Relaxed surfaces of In3Se7W2 (P-6)

Miller indices refer to the conventional cell with roughly a = 6.7 Å, c = 15.5 Å. A slab's termination, or an adsorbate's site, needn't be the most stable one. Unless it was free, the lattice is the bulk crystal's, which may come from another functional.

A (0001) slab (6 In, 14 Se and 4 W atoms), relaxed in r2SCAN+rVV10 with the first 6 atoms held:
24
Lattice="6.7215 0 0 -3.3608 5.821 0 0 0 27.0189" pbc="T T F"
Se 3.361 1.94 14.102
Se 0 3.881 14.101
Se 0 0 14.218
In 2.283 0 15.486
In -1.141 1.977 15.486
In 2.219 3.844 15.486
Se 0 0 7.363
Se -1.679 2.911 7.365
Se 1.68 2.911 7.365
Se 0 5.82 7.365
W 1.682 0.971 9.007
W 5.039 0.971 9.007
W 0 3.881 9.01
W 3.361 3.879 9.007
Se 0 0 10.641
Se 3.36 0 10.656
Se -1.68 2.91 10.656
Se 1.68 2.911 10.656
In 2.27 0 18.264
In -1.135 1.966 18.264
In 2.226 3.855 18.264
Se 0 0 19.559
Se 3.361 1.94 19.632
Se 0 3.881 19.632

A (0001) slab (6 In, 14 Se and 4 W atoms), relaxed in r2SCAN+rVV10:
24
Lattice="6.7215 0 0 -3.3608 5.821 0 0 0 27.6769" pbc="T T F"
In 2.461 0.378 7.212
In 5.164 1.942 7.212
In 2.457 3.501 7.212
Se 0 0 8.111
Se 0 3.881 8.124
Se 3.361 1.94 9.213
Se 0 0 12.193
Se -1.675 2.913 12.196
Se 1.676 2.914 12.196
Se 0 5.815 12.196
W 1.682 0.972 13.838
W 5.039 0.971 13.838
W 0 3.881 13.838
W 3.361 3.879 13.838
Se 0 0 15.483
Se -1.675 2.913 15.481
Se 1.676 2.914 15.481
Se 0 5.815 15.481
Se 3.361 1.94 18.463
Se 0 0 19.566
Se 0 3.881 19.553
In 2.461 0.378 20.465
In 5.164 1.942 20.465
In 2.457 3.501 20.465

A (0001) slab (6 In, 14 Se and 4 W atoms), relaxed in r2SCAN+rVV10:
24
Lattice="6.7215 0 0 -3.3608 5.821 0 0 0 27.6769" pbc="T T F"
In 2.473 0.393 7.19
In 5.145 1.945 7.19
In 2.465 3.483 7.19
Se 0 0 8.025
Se 0 3.881 8.051
Se 3.361 1.94 9.214
Se 0 0 12.194
Se -1.675 2.913 12.196
Se 1.675 2.914 12.196
Se 0 5.815 12.196
W 1.682 0.972 13.838
W 5.039 0.971 13.838
W 0 3.881 13.838
W 3.361 3.879 13.838
Se 0 0 15.483
Se -1.675 2.913 15.481
Se 1.675 2.914 15.481
Se 0 5.815 15.481
Se 3.361 1.94 18.463
Se 0 3.881 19.626
Se 0 0 19.652
In 2.473 0.393 20.487
In 5.145 1.945 20.487
In 2.465 3.483 20.487

A (10-14) slab (24 In, 56 Se and 16 W atoms), relaxed in r2SCAN+rVV10 with the first 54 atoms held:
96
Lattice="6.7215 0 0 0 28.0913 0 0 0 31.2783" pbc="T T F"
Se 0 25.747 11.808
Se 0 18.933 12.12
Se 3.361 18.926 12.108
Se 3.36 12.265 12.646
Se 0 12.274 12.657
Se 3.361 24.073 12.797
In 2.283 26.456 12.859
In 2.219 3.105 13.012
Se 3.361 5.453 12.956
W 1.684 13.994 13.466
W 5.037 13.993 13.467
Se 1.679 16.523 13.747
Se 5.043 16.522 13.748
Se 0 22.465 13.883
In 5.58 24.817 13.965
In 5.58 1.558 14.056
Se 0 3.91 14.139
Se 1.682 9.854 14.273
Se 5.04 9.855 14.273
In 2.219 23.27 15.009
W 0 11.576 15.099
W 3.361 11.579 15.096
Se 3.361 20.922 15.065
Se 3.361 2.302 15.224
In 2.283 28.01 15.162
Se 0 14.101 15.364
Se 3.36 14.108 15.377
Se 0 7.44 15.902
Se 3.361 7.449 15.913
Se 0 19.248 16.053
In 5.644 21.631 16.116
Se 0 0.629 16.213
In 5.58 26.372 16.268
W 1.676 9.169 16.723
W 5.045 9.169 16.723
Se 1.682 11.697 17.004
Se 5.04 11.698 17.004
Se 3.361 17.641 17.14
In 2.219 19.993 17.222
In 2.219 24.825 17.312
Se 3.361 27.177 17.395
Se 1.679 5.03 17.529
Se 5.043 5.029 17.53
Se 0 16.097 18.321
In 5.58 18.445 18.266
W 0 6.755 18.353
W 3.361 6.751 18.355
In 5.644 23.186 18.419
Se 0 25.568 18.48
Se 0 9.283 18.633
Se 3.361 9.277 18.621
Se 0 2.624 19.17
Se 3.36 2.615 19.159
Se 3.361 23.895 19.469
Se 6.561 4.582 7.307
Se 0 18.457 8.414
Se 3.371 2.702 8.457
In 1.944 4.869 8.608
Se 3.361 16.907 9.25
Se 6.685 1.009 9.511
In 5.667 3.48 9.496
W 1.423 18.082 10.386
W 5.299 18.082 10.386
In 2.235 1.648 10.634
Se 3.35 27.37 10.62
In 1.948 6.349 10.97
Se 1.671 14.635 10.999
Se 5.051 14.634 10.999
In 5.611 0.053 11.71
Se 6.587 7.412 11.845
W 0 16.373 11.831
In 5.706 4.947 11.892
W 3.361 16.337 11.86
Se 3.226 14.137 19.42
In 2.345 16.599 19.389
In 2.251 21.502 19.567
W 1.682 4.37 19.975
W 5.039 4.369 19.975
Se 1.681 6.892 20.251
Se 5.041 6.892 20.251
In 5.307 15.193 20.309
In 5.596 19.903 20.644
Se 6.711 22.269 20.655
Se 1.68 0.284 20.947
Se 5.041 0.284 20.945
W 0 2.06 21.604
W 3.361 2.057 21.598
In 2.308 18.07 21.782
Se 3.324 20.538 21.763
Se 0 4.56 21.879
Se 3.361 4.555 21.88
In 5.305 16.672 22.671
Se 0.008 18.842 22.817
Se 1.68 2.064 23.48
Se 5.041 2.063 23.48
Se 3.199 16.961 23.966

A (10-13) slab (18 In, 42 Se and 12 W atoms), relaxed in r2SCAN+rVV10 with the first 30 atoms held:
72
Lattice="6.7215 0 0 3.3608 23.4933 0 0 0 29.2469" pbc="T T F"
W 5.037 16.491 12.026
W 8.406 16.492 12.026
In 5.58 2.399 12.268
Se 6.722 0.081 12.648
Se 3.361 7.963 12.704
In 2.219 5.645 13.085
Se 5.04 12.504 13.398
Se 8.403 12.504 13.398
In 2.283 0.929 13.591
Se 3.36 16.87 13.902
Se 6.722 16.861 13.89
Se 6.722 22.054 13.859
W 3.361 14.327 13.974
W 6.722 14.323 13.977
Se 6.722 6.599 14.089
In 5.58 4.258 14.333
In 8.94 22.953 14.913
Se 3.361 20.612 15.158
Se 6.721 10.339 15.347
Se 3.361 5.156 15.387
Se 3.361 10.349 15.356
In 2.283 2.788 15.656
Se 5.04 14.708 15.847
Se 8.403 14.708 15.847
W 5.045 12.165 15.919
W 8.398 12.165 15.92
In 5.58 21.566 16.162
Se 6.722 19.248 16.542
Se 6.722 3.636 16.598
In 5.58 1.318 16.978
Se 6.545 6.274 7.238
Se 6.587 18.789 7.568
Se 3.227 19.26 7.7
In 1.927 6.753 8.481
Se 3.351 4.583 8.631
W 7.894 20.388 8.861
W 5.133 20.051 9.223
Se 6.304 22.215 9.212
Se 8.444 16.505 9.455
Se 4.964 16.763 9.532
In 5.648 5.494 9.561
Se 6.662 3.053 9.948
W 6.942 18.363 10.14
W 3.094 18.485 10.16
Se 9.74 21.228 10.197
In 1.943 8.552 10.61
In 2.21 3.874 10.939
Se 3.336 1.533 11.259
Se 6.582 9.73 11.322
Se 3.387 14.649 11.486
Se 6.7 14.657 11.48
In 5.7 7.297 11.718
Se 5.056 19.187 11.726
Se 8.354 18.998 12.11
Se 1.68 8.262 17.445
Se 5.042 8.261 17.432
In 9.064 19.894 17.534
W 3.363 10.111 17.845
W 6.719 10.104 17.838
Se 3.361 12.623 17.778
Se 6.721 12.617 17.783
Se 3.227 17.462 17.9
Se 3.339 2.207 18.001
In 5.582 23.352 18.303
In 5.304 18.635 18.637
Se 6.662 0.645 19.291
Se 1.683 10.365 19.703
Se 5.04 10.376 19.704
In 9.016 21.701 19.682
Se 6.716 22.605 20.602
In 5.292 20.437 20.763
Se 3.186 20.913 22.002

A (11-25) slab (30 In, 70 Se and 20 W atoms), relaxed in r2SCAN+rVV10 with the first 42 atoms held:
120
Lattice="11.642 0 0 5.821 23.0075 0 0 0 26.3287" pbc="T T F"
Se 5.821 15.004 11.662
Se 9.702 15.084 11.747
Se 13.582 15.083 11.747
Se 5.82 19.886 11.961
Se 11.642 19.895 11.972
W 6.794 22.236 12.019
W 12.614 22.241 12.014
Se 5.82 1.584 12.072
Se 11.642 1.574 12.062
Se 1.94 6.386 12.287
Se 9.702 6.385 12.286
In 5.821 12.471 12.295
In 9.665 12.517 12.252
In 13.619 12.517 12.252
Se 5.821 6.465 12.372
In 3.844 8.165 12.518
In 7.798 8.165 12.518
In 11.642 8.118 12.562
Se 8.732 18.657 13.11
Se 14.554 18.659 13.109
Se 2.912 0.357 13.219
Se 8.732 0.355 13.221
W 9.697 21.011 13.165
W 15.523 21.011 13.165
Se 11.642 12.549 13.957
Se 3.881 12.629 14.043
Se 7.761 12.629 14.042
Se 5.821 17.441 14.267
Se 11.641 17.431 14.257
W 6.793 19.787 14.31
W 12.615 19.781 14.315
Se 5.82 22.136 14.367
Se 11.642 22.127 14.357
In 3.844 10.063 14.547
In 7.798 10.062 14.548
Se 3.881 3.931 14.582
Se 7.761 3.931 14.583
In 11.642 10.016 14.591
Se 11.642 4.01 14.667
In 1.977 5.71 14.814
In 9.665 5.71 14.813
In 5.821 5.663 14.857
Se 3.176 4.677 6.929
In 9.378 16.016 7.125
In 13.921 16.018 7.124
Se 11.686 1.593 7.318
Se 8.897 4.264 7.314
In 5.829 16.278 7.334
Se 5.786 2.308 7.549
Se 9.632 11.461 7.576
Se 13.642 11.462 7.574
Se 5.816 11.763 7.605
W 1.295 3.618 7.859
In 3.772 13.372 8.034
In 7.861 13.373 8.025
Se 11.649 17.101 8.316
In 11.638 12.886 8.369
Se 2.902 0.39 8.497
Se 8.741 0.507 8.484
W 3.415 2.756 8.685
W 9.851 2.753 8.681
Se 7.819 17.6 8.793
Se 15.481 17.603 8.79
Se 5.771 3.895 9.274
Se 5.8 22.224 9.695
Se 11.658 22.306 9.66
W 0.976 1.527 9.787
W 6.864 1.583 9.8
Se 11.694 4.02 9.912
Se 3.913 8.926 9.929
Se 7.726 8.926 9.931
Se 11.641 8.958 9.993
In 11.643 15.15 10.008
In 7.789 15.361 10.04
In 15.496 15.368 10.041
In 5.82 10.696 10.124
In 9.65 10.63 10.174
In 13.631 10.629 10.173
Se 8.738 21.089 10.829
Se 14.549 21.097 10.826
W 3.902 0.425 10.873
W 9.725 0.429 10.869
Se 8.751 2.823 10.942
Se 2.874 2.779 11.043
Se 8.7 16.232 15.297
Se 14.569 16.188 15.392
W 9.723 18.589 15.454
W 15.545 18.582 15.458
Se 8.737 20.934 15.5
Se 14.551 20.926 15.503
Se 5.821 9.987 16.307
Se 9.7 10.033 16.376
Se 13.585 10.031 16.375
Se 5.876 14.99 16.436
W 12.685 17.433 16.531
W 6.798 17.485 16.54
Se 5.799 19.796 16.632
Se 11.658 19.718 16.667
In 1.96 7.414 16.928
In 5.821 7.386 16.947
In 9.682 7.414 16.928
Se 11.596 15.127 17.084
In 3.875 3.934 17.339
In 7.768 3.936 17.338
In 11.642 3.998 17.391
W 9.238 16.266 17.657
W 15.664 16.263 17.65
Se 14.563 18.513 17.843
Se 8.719 18.631 17.83
Se 1.933 2.736 18.348
Se 5.822 2.685 18.278
Se 9.709 2.74 18.351
Se 3.877 6.539 18.44
Se 7.764 6.541 18.44
Se 11.642 6.601 18.42
W 7.12 15.405 18.487
Se 11.61 16.73 18.79
Se 14.713 14.768 19.028
Se 5.861 17.429 19.008
Se 9.006 14.375 19.431
